Relaxed point defects in Ba4ZrO6 (R-3c)

Each is one defect in a periodic cell, named by the atoms that it adds and removes. Nearby atoms may have rearranged, and its site needn't be the most stable one. Unless it was free, the lattice is the bulk crystal's, which may come from another functional.

O in place of one Ba atom (Ba23O37Zr6, charge -3, atomic moments summing to 0.8 μB), relaxed in r2SCAN:
66
Lattice="5.2062 9.0174 0 10.4124 0 0 0 0 -12.9262" pbc="T T T"
Zr 5.183 8.959 -12.791
O 9.716 7.581 -12.069
O 9.408 4.576 -11.95
O 12.126 5.834 -12.025
O 1.778 0.084 -11.901
Ba 5.308 3.005 -11.856
Ba 11.872 2.983 -11.868
O 9.229 1.337 -11.844
Ba 7.074 6.263 -11.787
O 4.523 7.309 -11.774
Ba 12.285 8.738 -11.816
Zr 10.4 6.056 -10.733
O 3.578 2.896 -9.956
O 6.352 1.668 -9.869
O 5.897 4.651 -9.862
Ba 3.255 0.113 -9.686
O 1.023 1.73 -9.684
Ba 8.897 2.881 -9.708
Ba 3.408 5.903 -9.699
O 8.678 6.327 -9.539
O 11.485 7.448 -9.54
O 11.135 4.572 -9.431
Zr 5.256 3.01 -8.666
Ba 7.104 0.237 -7.613
Ba 6.626 5.985 -7.582
O 14.489 7.565 -7.625
O 9.608 1.575 -7.509
Ba 1.864 2.774 -7.518
Ba 10.345 6.119 -7.54
O 6.968 8.643 -7.544
O 4.477 1.417 -7.447
O 4.205 4.396 -7.367
O 6.925 3.182 -7.342
Zr 5.177 8.964 -6.607
O 11.411 4.628 -5.578
O 8.656 5.777 -5.532
O 11.05 7.605 -5.504
Ba 5.167 2.936 -5.423
Ba 8.927 2.935 -5.374
Ba 13.747 6.26 -5.374
Ba 8.457 8.734 -5.351
O 8.647 0.127 -5.165
O 1.058 1.379 -5.203
O 5.846 7.342 -5.161
Zr 10.382 5.966 -4.307
O 4.126 1.572 -3.399
O 6.899 2.732 -3.431
O 4.49 4.537 -3.422
Ba 1.856 3.208 -3.235
Ba 7.033 5.742 -3.241
Ba 11.867 8.957 -3.228
Ba 15.603 9.004 -3.236
O 9.719 4.355 -3.074
O 12.104 6.153 -3.055
O 9.335 7.335 -3.035
Zr 5.186 2.957 -2.164
O 11.078 1.605 -1.27
O 6.198 7.552 -1.318
O 13.843 8.735 -1.304
Ba 3.294 0.167 -1.101
Ba 8.54 2.672 -1.114
Ba 3.758 6.02 -1.097
O 6.267 4.357 -0.962
Ba 10.389 5.929 -1.047
O 5.883 1.374 -0.933
O 3.505 3.178 -0.901

O in place of one Ba atom (Ba23O37Zr6, charge +1, atomic moments summing to 0.9 μB), loosely relaxed in r2SCAN:
66
Lattice="5.2062 9.0174 0 10.4124 0 0 0 0 -12.9262" pbc="T T T"
Zr 10.464 0.16 -12.84
O 9.409 4.656 -12.019
O 12.213 5.871 -11.97
O 9.731 7.629 -11.978
Ba 5.181 2.929 -11.872
O 1.783 0.29 -11.778
O 9.339 1.497 -11.784
Ba 11.852 3.027 -11.789
Ba 7.1 6.224 -11.776
Ba 12.288 8.808 -11.727
O 4.522 7.73 -10.918
Zr 10.393 6.056 -10.736
O 6.259 1.634 -9.859
O 3.469 2.812 -9.859
O 5.828 4.609 -9.945
Ba 3.48 0.023 -9.693
Ba 8.685 3.051 -9.686
Ba 13.655 5.637 -9.688
O 5.209 8.083 -9.701
O 11.123 4.425 -9.52
O 8.682 6.208 -9.537
O 11.442 7.375 -9.44
Zr 5.248 3.015 -8.656
O 14.805 7.862 -8.534
Ba 6.668 6.037 -7.656
Ba 7.026 0.241 -7.62
O 9.808 1.72 -7.615
Ba 1.91 2.778 -7.586
O 7.047 8.812 -7.586
Ba 10.331 5.956 -7.514
O 4.544 1.467 -7.372
O 6.953 3.24 -7.423
O 4.186 4.498 -7.397
Zr 0.119 0.133 -6.566
O 11.072 7.568 -5.56
O 11.428 4.576 -5.517
O 8.661 5.767 -5.482
O 8.696 0.004 -5.443
Ba 8.944 3.001 -5.382
Ba 5.233 3.077 -5.419
O 5.777 7.351 -5.379
Ba 8.578 8.767 -5.373
Ba 13.703 6.228 -5.334
O 0.983 1.308 -5.141
Zr 10.403 5.984 -4.284
O 4.179 1.617 -3.458
O 6.939 2.785 -3.415
O 4.522 4.628 -3.391
Ba 1.844 3.187 -3.23
Ba 7.093 5.734 -3.213
Ba 15.48 8.833 -3.237
Ba 11.804 9.001 -3.245
O 12.174 6.231 -3.077
O 9.735 4.426 -3.004
O 9.381 7.403 -3.037
Zr 5.189 2.979 -2.177
O 11.038 1.512 -1.32
Ba 3.329 0.219 -1.078
Ba 8.509 2.808 -1.075
Ba 3.76 5.96 -1.122
O 6.101 7.548 -1.086
O 5.873 1.371 -0.969
Ba 10.485 6.052 -1.04
O 13.885 8.655 -1.038
O 3.455 3.163 -0.95
O 6.22 4.363 -0.904

O in place of one Zr atom (Ba24O37Zr5, charge -2, atomic moments summing to 1.8 μB), loosely relaxed in r2SCAN:
66
Lattice="5.2062 9.0174 0 10.4124 0 0 0 0 -12.9262" pbc="T T T"
O 9.816 0.923 -12.484
O 9.353 4.592 -12.072
O 12.111 5.747 -12.063
O 9.775 7.572 -12.08
Ba 7.036 6.418 -11.99
Ba 12.345 8.628 -11.987
Ba 11.909 2.942 -11.924
Ba 5.284 3.002 -11.791
O 9.012 1.58 -11.548
O 2.086 0.355 -11.417
O 4.51 7.007 -11.385
Zr 10.395 5.963 -10.846
Ba 5.25 8.949 -9.909
O 6.266 1.585 -9.786
O 3.539 2.85 -9.792
O 5.994 4.519 -9.745
Ba 8.5 3.355 -9.564
O 11.067 4.352 -9.584
Ba 3.292 5.692 -9.624
O 8.696 6.205 -9.563
O 11.474 7.361 -9.596
Ba 9.066 8.989 -9.631
Zr 5.225 2.99 -8.555
O 9.728 1.574 -7.739
O 14.603 7.61 -7.706
O 6.928 8.802 -7.722
Ba 7.151 0.223 -7.576
Ba 1.86 2.697 -7.584
Ba 10.443 6.006 -7.602
Ba 6.635 6.05 -7.563
O 4.52 1.38 -7.307
O 6.97 3.171 -7.281
O 4.208 4.388 -7.287
Zr 5.206 9.015 -6.433
O 11.425 4.563 -5.651
O 8.686 5.856 -5.664
O 11.163 7.574 -5.647
Ba 8.984 2.964 -5.372
Ba 8.484 8.76 -5.356
Ba 5.212 2.972 -5.343
Ba 13.774 6.287 -5.341
O 8.701 0.207 -5.213
O 1.042 1.38 -5.205
O 5.884 7.44 -5.184
Zr 10.411 6.006 -4.389
O 4.13 1.607 -3.359
O 6.926 2.765 -3.38
O 4.522 4.58 -3.383
Ba 1.919 3.303 -3.318
Ba 7.079 5.741 -3.31
Ba 11.796 9.012 -3.318
O 9.64 4.456 -3.171
O 12.127 6.083 -3.18
O 9.49 7.426 -3.169
Ba 15.601 9.012 -2.886
Zr 5.185 2.99 -2.108
O 6.604 7.446 -1.515
O 13.493 8.502 -1.49
O 11.119 2.061 -1.438
Ba 8.513 2.791 -1.161
Ba 10.446 5.982 -1.167
Ba 3.231 0.253 -0.994
O 5.896 1.42 -0.879
O 6.259 4.366 -0.896
Ba 3.889 6.052 -0.94
O 3.526 3.222 -0.841

O in place of one Zr atom (Ba24O37Zr5, charge -4), loosely relaxed in r2SCAN:
66
Lattice="5.2062 9.0174 0 10.4124 0 0 0 0 -12.9262" pbc="T T T"
Ba 12.462 8.566 -12.181
O 9.373 4.651 -12.126
O 12.148 5.711 -12.109
O 9.837 7.585 -12.129
O 9.51 1.442 -11.984
Ba 11.879 2.888 -11.995
Ba 7.077 6.389 -11.977
Ba 5.412 2.87 -11.732
O 2.116 0.364 -11.415
O 4.573 6.966 -11.422
O 8.255 1.638 -11.169
Zr 10.439 5.979 -10.894
Ba 10.385 0.004 -10.036
O 3.538 2.927 -9.77
O 6.016 4.491 -9.704
Ba 3.311 5.692 -9.653
O 6.079 1.543 -9.6
O 11.061 4.372 -9.6
O 8.72 6.252 -9.613
O 11.525 7.335 -9.626
Ba 9.037 8.995 -9.632
Ba 8.534 3.415 -9.439
Zr 5.175 3.004 -8.493
O 9.736 1.595 -7.704
Ba 10.443 6.029 -7.652
O 14.574 7.64 -7.713
O 6.905 8.787 -7.738
Ba 7.156 0.217 -7.614
Ba 1.836 2.709 -7.6
Ba 6.611 6.074 -7.568
O 4.385 1.458 -7.2
O 6.946 3.155 -7.211
O 4.192 4.464 -7.227
Zr 5.206 9.016 -6.454
O 11.333 4.525 -5.729
O 8.659 5.9 -5.724
O 11.192 7.555 -5.704
Ba 8.964 2.94 -5.344
Ba 5.197 3.019 -5.295
Ba 13.782 6.298 -5.328
Ba 8.48 8.779 -5.344
O 8.704 0.212 -5.219
O 1.062 1.362 -5.224
O 5.869 7.418 -5.211
Zr 10.396 5.984 -4.443
O 6.941 2.727 -3.375
Ba 1.933 3.267 -3.365
Ba 11.825 8.993 -3.358
O 4.131 1.62 -3.348
O 4.573 4.587 -3.307
Ba 7.09 5.72 -3.318
O 12.096 5.987 -3.264
O 9.574 4.501 -3.206
O 9.524 7.432 -3.217
Ba 5.214 9.003 -2.824
Zr 5.229 2.946 -2.065
O 11.11 2.094 -1.554
O 13.511 8.333 -1.625
O 6.693 7.41 -1.502
Ba 10.472 5.989 -1.218
Ba 8.58 2.768 -1.079
Ba 3.255 0.244 -0.951
O 5.931 1.335 -0.924
O 6.29 4.326 -0.851
Ba 3.923 5.974 -0.946
O 3.598 3.143 -0.776

O in place of one Zr atom (Ba24O37Zr5, charge -1, atomic moments summing to 2.6 μB), loosely relaxed in r2SCAN:
66
Lattice="5.2062 9.0174 0 10.4124 0 0 0 0 -12.9262" pbc="T T T"
O 9.838 0.904 -12.457
O 9.364 4.59 -12.064
O 12.117 5.759 -12.061
O 9.761 7.583 -12.07
Ba 7.057 6.377 -11.951
Ba 12.333 8.636 -11.981
Ba 11.897 2.961 -11.935
Ba 5.281 2.997 -11.798
O 2.061 0.315 -11.46
O 9.027 1.574 -11.532
O 4.503 7.02 -11.387
Zr 10.403 5.97 -10.836
Ba 5.244 8.958 -9.863
O 6.264 1.582 -9.796
O 3.532 2.834 -9.814
O 5.985 4.533 -9.763
Ba 8.505 3.355 -9.565
O 11.081 4.37 -9.574
Ba 3.29 5.683 -9.624
O 8.697 6.209 -9.562
O 11.465 7.374 -9.591
Ba 9.057 8.999 -9.629
Zr 5.225 2.988 -8.571
O 9.727 1.571 -7.73
O 14.607 7.615 -7.71
O 6.923 8.803 -7.724
Ba 7.147 0.23 -7.568
Ba 1.863 2.711 -7.581
Ba 6.635 6.041 -7.554
Ba 10.439 6.013 -7.592
O 4.519 1.38 -7.324
O 6.96 3.17 -7.294
O 4.198 4.385 -7.306
Zr 0.006 0 -6.429
O 8.684 5.851 -5.652
O 11.425 4.575 -5.642
O 11.153 7.584 -5.636
Ba 8.981 2.974 -5.374
Ba 8.493 8.758 -5.361
Ba 5.206 2.977 -5.35
Ba 13.769 6.278 -5.346
O 8.712 0.2 -5.19
O 1.046 1.382 -5.207
O 5.89 7.438 -5.182
Zr 10.413 6.012 -4.383
O 4.135 1.613 -3.361
O 6.926 2.772 -3.382
O 4.531 4.589 -3.379
Ba 1.913 3.31 -3.315
Ba 7.1 5.725 -3.323
Ba 11.781 9.015 -3.316
O 9.653 4.453 -3.161
O 12.127 6.109 -3.163
O 9.462 7.425 -3.159
Ba 0.002 0 -2.935
Zr 5.183 2.993 -2.119
O 6.567 7.4 -1.487
O 13.513 8.533 -1.493
O 11.138 2.027 -1.444
Ba 8.531 2.778 -1.166
Ba 10.433 5.991 -1.156
Ba 3.25 0.237 -1.042
Ba 3.874 6.05 -0.959
O 5.88 1.405 -0.886
O 6.272 4.369 -0.894
O 3.525 3.223 -0.845

O in place of one Zr atom (Ba24O37Zr5, charge -3, atomic moments summing to 0.9 μB), loosely relaxed in r2SCAN:
66
Lattice="5.2062 9.0174 0 10.4124 0 0 0 0 -12.9262" pbc="T T T"
O 9.614 1.06 -12.359
O 9.387 4.579 -12.094
O 12.142 5.741 -12.084
O 9.793 7.546 -12.112
Ba 11.893 2.896 -11.978
Ba 7.085 6.399 -11.983
Ba 12.319 8.618 -12.045
Ba 5.314 2.995 -11.759
O 2.139 0.393 -11.405
O 8.74 1.627 -11.384
O 4.596 6.957 -11.393
Zr 10.427 5.944 -10.871
Ba 5.246 8.988 -10.006
O 3.553 2.897 -9.766
O 6.209 1.572 -9.733
O 6.024 4.503 -9.708
O 11.071 4.357 -9.582
Ba 3.319 5.706 -9.629
O 8.72 6.206 -9.585
O 11.502 7.344 -9.626
Ba 9.066 8.983 -9.632
Ba 8.506 3.388 -9.481
Zr 5.214 2.987 -8.526
O 9.74 1.581 -7.73
O 14.596 7.624 -7.715
O 6.92 8.794 -7.737
Ba 7.163 0.22 -7.594
Ba 1.854 2.697 -7.6
Ba 10.455 6.037 -7.624
Ba 6.628 6.068 -7.565
O 4.486 1.402 -7.264
O 4.217 4.412 -7.256
O 6.968 3.149 -7.237
Zr 5.21 9.014 -6.452
O 11.384 4.551 -5.699
O 8.681 5.885 -5.703
O 11.181 7.573 -5.669
Ba 8.988 2.948 -5.365
Ba 8.48 8.768 -5.354
Ba 5.212 2.983 -5.32
Ba 13.785 6.291 -5.341
O 8.706 0.21 -5.217
O 1.056 1.372 -5.219
O 5.88 7.428 -5.201
Zr 10.406 5.998 -4.422
O 6.929 2.743 -3.366
O 4.554 4.585 -3.352
O 4.134 1.617 -3.345
Ba 1.929 3.292 -3.34
Ba 7.087 5.731 -3.327
Ba 11.796 9.007 -3.335
O 9.61 4.478 -3.201
O 12.117 6.046 -3.225
O 9.508 7.425 -3.189
Ba 10.394 0.001 -2.868
Zr 5.197 2.979 -2.079
O 11.114 2.071 -1.511
O 6.625 7.431 -1.515
O 13.477 8.453 -1.522
Ba 8.539 2.774 -1.151
Ba 10.469 5.965 -1.193
Ba 3.223 0.251 -0.968
O 5.884 1.392 -0.867
O 6.281 4.355 -0.878
Ba 3.911 6.048 -0.93
O 3.545 3.219 -0.817

O in place of one Zr atom (Ba24O37Zr5, charge +1, atomic moments summing to 0.9 μB), loosely relaxed in r2SCAN:
66
Lattice="5.2062 9.0174 0 10.4124 0 0 0 0 -12.9262" pbc="T T T"
O 9.193 1.322 -12.028
O 9.362 4.565 -12.014
O 12.17 5.798 -12.021
O 9.726 7.53 -12.02
Ba 11.906 2.909 -11.879
Ba 5.246 3.079 -11.817
Ba 7.081 6.342 -11.793
Ba 12.149 8.709 -11.764
O 4.259 7.066 -11.505
O 1.979 0.298 -11.41
Zr 10.413 5.937 -10.765
O 6.32 1.608 -9.866
Ba 15.581 8.989 -9.913
O 3.554 2.853 -9.828
O 5.974 4.589 -9.8
Ba 8.516 3.308 -9.594
Ba 8.984 8.99 -9.609
O 11.104 4.351 -9.528
Ba 3.277 5.672 -9.514
O 8.717 6.139 -9.51
O 11.459 7.352 -9.545
Zr 5.243 2.991 -8.597
O 9.74 1.551 -7.761
O 14.583 7.614 -7.678
O 6.898 8.804 -7.748
Ba 1.897 2.697 -7.567
Ba 7.122 0.24 -7.541
Ba 6.658 6.019 -7.544
Ba 10.456 6.016 -7.54
O 4.543 1.413 -7.352
O 6.99 3.19 -7.339
O 4.229 4.382 -7.331
Zr 5.222 9.001 -6.495
O 11.5 4.654 -5.568
O 8.735 5.852 -5.598
O 11.121 7.651 -5.561
Ba 5.235 2.987 -5.387
Ba 9.017 2.981 -5.399
Ba 13.782 6.274 -5.362
Ba 8.514 8.778 -5.396
O 1.035 1.38 -5.189
O 5.928 7.441 -5.186
O 8.737 0.202 -5.127
Zr 10.433 6.058 -4.327
O 4.173 1.606 -3.372
O 6.925 2.796 -3.358
Ba 1.92 3.314 -3.364
O 4.502 4.579 -3.387
Ba 7.112 5.664 -3.414
Ba 6.573 0.029 -3.286
O 9.744 4.446 -3.127
O 12.174 6.316 -3.052
O 9.4 7.419 -3.088
Ba 5.249 8.979 -3.129
Zr 5.151 2.977 -2.147
O 11.237 1.885 -1.489
O 6.338 7.201 -1.4
Ba 8.544 2.889 -1.202
Ba 3.786 6.005 -1.072
Ba 10.424 6.007 -1.095
O 8.644 0.022 -1.029
Ba 3.218 0.231 -0.943
O 5.843 1.417 -0.877
O 3.49 3.251 -0.88
O 6.246 4.495 -0.92
O 9.711 0.428 -0.129

Ba in place of one O atom (Ba25O35Zr6, charge +2), relaxed in r2SCAN:
66
Lattice="5.2062 9.0174 0 10.4124 0 0 0 0 -12.9262" pbc="T T T"
O 9.368 4.677 -12.155
Ba 7.06 6.338 -11.953
Ba 4.89 2.994 -11.902
O 9.732 7.6 -11.908
O 1.703 0.206 -11.751
O 9.378 1.378 -11.772
Ba 11.711 2.968 -11.775
O 12.116 5.663 -11.843
O 4.504 7.365 -11.815
Ba 12.238 8.761 -11.847
Zr 10.334 5.985 -10.694
Ba 8.096 3.306 -10.452
O 5.988 1.513 -9.995
O 5.804 4.548 -9.94
Ba 5.123 8.783 -9.793
Ba 3.62 0.007 -9.729
O 3.381 2.886 -9.705
Ba 3.32 5.696 -9.719
O 10.663 4.161 -9.489
O 8.577 6.274 -9.52
O 11.488 7.216 -9.468
Zr 5.207 2.932 -8.677
O 1.46 0.293 -7.814
Ba 9.493 2.561 -7.82
Ba 6.932 0.003 -7.652
O 14.736 7.502 -7.665
O 7.115 3.149 -7.644
Ba 6.69 5.865 -7.619
Ba 10.314 5.927 -7.44
O 4.584 1.419 -7.305
O 4.376 4.361 -7.274
Ba 2.243 2.818 -7.221
Zr 5.302 8.81 -6.379
O 8.733 0.45 -5.588
O 11.126 7.625 -5.485
Ba 5.604 2.96 -5.401
O 11.587 4.678 -5.404
O 8.742 5.722 -5.369
Ba 13.817 6.13 -5.334
Ba 8.648 8.798 -5.273
O 0.967 1.441 -5.247
O 6.036 7.405 -5.196
Ba 9.174 3.086 -4.773
Zr 10.532 6.096 -4.224
O 4.279 1.641 -3.503
O 4.672 4.592 -3.464
O 7.059 2.796 -3.254
Ba 6.671 0.027 -3.166
Ba 1.974 3.25 -3.179
Ba 15.527 9.007 -3.23
Ba 7.161 5.816 -3.131
O 12.274 6.304 -3.038
O 9.469 7.498 -3.007
O 9.847 4.512 -2.852
Zr 5.247 3.018 -2.158
O 11.078 1.553 -1.355
O 6.232 7.631 -1.34
O 13.854 8.809 -1.269
Ba 3.314 0.268 -1.102
Ba 8.561 2.808 -1.064
Ba 3.787 6.004 -1.099
O 3.444 3.211 -1.043
Ba 10.576 6.131 -0.996
O 5.825 1.397 -0.879
O 6.203 4.374 -0.825
Zr 10.383 0.005 -0.064

Ba in place of one O atom (Ba25O35Zr6, charge +4), relaxed in r2SCAN:
66
Lattice="5.2062 9.0174 0 10.4124 0 0 0 0 -12.9262" pbc="T T T"
O 9.423 4.723 -12.183
Ba 7.055 6.358 -11.996
Ba 4.896 2.989 -11.89
O 9.766 7.627 -11.936
Ba 12.25 8.794 -11.857
Ba 11.727 3 -11.792
O 12.136 5.69 -11.812
O 1.716 0.195 -11.74
O 9.365 1.382 -11.666
O 4.535 7.381 -11.745
Zr 10.343 6.064 -10.758
Ba 8.116 3.455 -10.467
O 6.147 1.549 -9.949
O 5.817 4.575 -9.916
Ba 5.191 8.861 -9.839
Ba 3.678 0.035 -9.728
O 3.454 2.846 -9.672
Ba 3.346 5.745 -9.697
O 8.577 6.268 -9.588
O 10.622 4.068 -9.401
O 11.437 7.242 -9.429
Zr 5.277 2.949 -8.678
O 1.48 0.25 -7.787
Ba 9.598 2.5 -7.812
O 14.62 7.727 -7.733
O 7.265 3.135 -7.635
Ba 6.715 5.875 -7.607
Ba 10.267 5.944 -7.507
Ba 12.134 9.014 -7.513
O 4.644 1.431 -7.293
O 4.462 4.395 -7.269
Ba 2.347 2.777 -7.198
Zr 5.307 8.792 -6.336
O 11.451 4.595 -5.572
O 11.03 7.593 -5.576
O 8.71 0.379 -5.505
Ba 5.631 2.989 -5.39
O 8.691 5.618 -5.43
Ba 13.791 6.108 -5.35
O 0.891 1.442 -5.281
Ba 8.644 8.816 -5.251
O 6.004 7.355 -5.202
Ba 9.079 3.038 -4.727
Zr 10.466 6.039 -4.277
O 4.261 1.641 -3.516
O 4.652 4.578 -3.464
Ba 6.635 0.003 -3.161
O 7.047 2.749 -3.211
Ba 1.959 3.256 -3.198
O 12.24 6.226 -3.158
Ba 15.503 8.999 -3.213
Ba 7.128 5.805 -3.123
O 9.448 7.446 -3.066
O 9.831 4.501 -2.868
Zr 5.218 3.005 -2.148
O 11.043 1.565 -1.32
O 6.198 7.645 -1.319
O 13.842 8.797 -1.234
Ba 3.312 0.265 -1.107
Ba 3.793 5.993 -1.084
Ba 8.542 2.823 -1.031
O 3.424 3.202 -1.03
Ba 10.623 6.136 -1.048
O 5.804 1.386 -0.87
O 6.178 4.378 -0.819
Zr 10.376 0.02 -0.065

Ba in place of one O atom (Ba25O35Zr6, charge -2), loosely relaxed in r2SCAN:
66
Lattice="5.2062 9.0174 0 10.4124 0 0 0 0 -12.9262" pbc="T T T"
Zr 0.019 0.007 -12.916
O 9.456 4.694 -12.172
O 9.757 7.664 -11.955
Ba 5.011 2.998 -11.92
O 12.199 5.778 -11.933
Ba 7.077 6.332 -11.893
O 9.373 1.403 -11.806
Ba 11.787 2.988 -11.752
Ba 12.275 8.802 -11.821
O 1.743 0.194 -11.677
O 4.558 7.391 -11.67
Zr 10.427 6.016 -10.724
Ba 8.213 3.366 -10.391
O 6.021 1.503 -10.017
O 5.856 4.542 -9.913
O 3.417 2.854 -9.812
Ba 10.308 0.049 -9.665
Ba 3.393 5.775 -9.701
Ba 8.823 8.974 -9.704
O 8.638 6.24 -9.608
O 10.91 4.348 -9.526
O 11.504 7.309 -9.512
Zr 5.213 2.906 -8.699
Ba 9.489 2.56 -7.785
O 14.574 7.496 -7.677
O 6.94 8.663 -7.666
Ba 6.962 0.037 -7.623
O 6.971 2.915 -7.577
Ba 6.766 5.87 -7.641
Ba 10.366 5.892 -7.478
O 4.491 1.39 -7.35
Ba 2.159 2.766 -7.406
O 4.311 4.352 -7.349
Zr 5.265 8.741 -6.4
O 11.111 7.654 -5.473
O 8.702 0.305 -5.4
O 0.952 1.4 -5.413
Ba 5.419 2.971 -5.431
O 11.527 4.683 -5.373
O 8.712 5.863 -5.38
Ba 8.586 8.76 -5.384
Ba 13.752 6.144 -5.338
O 5.912 7.297 -5.157
Ba 9.112 3.021 -4.773
Zr 10.459 6.113 -4.238
O 4.176 1.664 -3.491
O 4.547 4.609 -3.456
O 6.949 2.885 -3.333
Ba 6.719 0.046 -3.222
Ba 1.887 3.247 -3.163
Ba 5.21 9.003 -3.199
Ba 7.108 5.826 -3.132
O 12.241 6.331 -3.026
O 9.424 7.534 -2.999
O 9.784 4.585 -2.863
Zr 5.185 3.047 -2.186
O 11.191 1.542 -1.223
O 6.289 7.607 -1.226
O 13.899 8.765 -1.237
Ba 3.33 0.276 -1.083
Ba 8.541 2.752 -1.095
Ba 3.771 6.038 -1.059
O 5.842 1.413 -0.955
O 3.428 3.228 -1.005
Ba 10.55 6.169 -1.018
O 6.153 4.436 -0.903

Ba in place of one O atom (Ba25O35Zr6, charge -4), loosely relaxed in r2SCAN:
66
Lattice="5.2062 9.0174 0 10.4124 0 0 0 0 -12.9262" pbc="T T T"
Zr 10.4 0.001 -12.915
O 9.417 4.691 -12.169
Ba 4.96 3.02 -11.953
O 9.734 7.634 -11.957
O 12.186 5.725 -11.882
Ba 7.055 6.324 -11.915
O 9.34 1.405 -11.777
Ba 12.24 8.812 -11.826
O 1.721 0.2 -11.681
Ba 11.737 2.976 -11.72
O 4.524 7.382 -11.652
Zr 10.383 6.001 -10.709
Ba 8.164 3.352 -10.352
O 5.922 1.488 -10.111
O 5.802 4.559 -9.96
O 3.334 2.856 -9.842
Ba 10.303 0.033 -9.657
Ba 3.365 5.779 -9.692
Ba 8.795 8.971 -9.721
O 8.594 6.254 -9.594
O 10.812 4.335 -9.517
O 11.466 7.298 -9.506
Zr 5.145 2.904 -8.732
Ba 9.437 2.577 -7.763
O 6.925 2.864 -7.772
Ba 6.738 5.877 -7.651
O 14.54 7.507 -7.67
O 6.926 8.715 -7.662
Ba 6.934 0.033 -7.627
O 4.487 1.389 -7.403
O 4.296 4.361 -7.401
Ba 10.342 5.915 -7.442
Ba 2.138 2.672 -7.341
Zr 5.253 8.77 -6.383
O 8.723 0.444 -5.468
Ba 5.482 2.96 -5.472
O 11.255 7.631 -5.46
O 11.511 4.652 -5.373
Ba 13.791 6.066 -5.371
O 1.053 1.327 -5.29
O 8.776 6.032 -5.299
Ba 8.607 8.768 -5.333
O 5.864 7.255 -5.195
Ba 9.167 3.033 -4.728
Zr 10.547 6.137 -4.205
O 4.315 1.659 -3.486
O 4.626 4.623 -3.46
O 7.015 2.904 -3.308
Ba 6.765 0.063 -3.212
Ba 1.914 3.117 -3.241
Ba 5.196 8.957 -3.205
Ba 7.157 5.845 -3.137
O 12.333 6.333 -3.01
O 9.592 7.576 -2.947
O 9.826 4.614 -2.834
Zr 5.233 3.052 -2.223
Ba 3.301 0.298 -1.156
O 11.126 1.556 -1.193
O 6.252 7.593 -1.202
O 13.862 8.758 -1.182
Ba 8.566 2.799 -1.072
O 3.432 3.235 -1.063
Ba 3.791 6.023 -1.085
Ba 10.603 6.159 -0.995
O 5.88 1.44 -0.93
O 6.179 4.44 -0.883

Ba in place of one O atom (Ba25O35Zr6, charge +3, atomic moments summing to 0.5 μB), loosely relaxed in r2SCAN:
66
Lattice="5.2062 9.0174 0 10.4124 0 0 0 0 -12.9262" pbc="T T T"
O 9.379 4.703 -12.16
Ba 7.049 6.341 -11.961
Ba 4.879 3 -11.898
O 9.731 7.61 -11.923
Ba 12.234 8.769 -11.855
Ba 11.714 2.982 -11.781
O 12.116 5.679 -11.83
O 4.508 7.367 -11.791
O 1.697 0.205 -11.748
O 9.361 1.373 -11.749
Zr 10.332 6.019 -10.722
Ba 8.108 3.338 -10.452
O 6.037 1.529 -9.991
O 5.812 4.56 -9.932
Ba 5.132 8.819 -9.808
Ba 3.633 0.028 -9.74
O 3.404 2.873 -9.69
Ba 3.327 5.708 -9.704
O 10.655 4.165 -9.462
O 8.58 6.288 -9.53
O 11.466 7.24 -9.459
Zr 5.236 2.94 -8.683
O 1.456 0.293 -7.81
Ba 9.57 2.645 -7.755
O 14.706 7.559 -7.675
Ba 6.955 0.029 -7.61
O 7.166 3.142 -7.646
Ba 6.699 5.873 -7.613
Ba 10.32 5.984 -7.47
O 4.614 1.409 -7.308
O 4.428 4.368 -7.265
Ba 2.314 2.789 -7.188
Zr 5.312 8.805 -6.362
O 8.73 0.442 -5.584
O 11.528 4.647 -5.493
O 11.078 7.614 -5.526
Ba 5.631 2.955 -5.404
O 8.734 5.642 -5.406
Ba 13.817 6.112 -5.355
Ba 8.644 8.805 -5.251
O 0.937 1.437 -5.248
O 6.039 7.392 -5.195
Ba 9.126 3.053 -4.704
Zr 10.509 6.063 -4.246
O 4.271 1.638 -3.512
O 4.674 4.576 -3.475
Ba 6.651 0.008 -3.156
O 7.056 2.754 -3.225
Ba 1.97 3.246 -3.199
Ba 15.51 8.989 -3.226
Ba 7.148 5.807 -3.124
O 12.262 6.26 -3.098
O 9.461 7.467 -3.04
O 9.852 4.509 -2.843
Zr 5.232 3.008 -2.153
O 11.055 1.552 -1.351
O 6.217 7.631 -1.336
O 13.842 8.79 -1.262
Ba 3.305 0.263 -1.107
Ba 3.787 5.996 -1.098
Ba 8.55 2.814 -1.035
O 3.432 3.205 -1.044
Ba 10.597 6.14 -1.014
O 5.81 1.388 -0.872
O 6.191 4.371 -0.825
Zr 10.374 0.003 -0.066
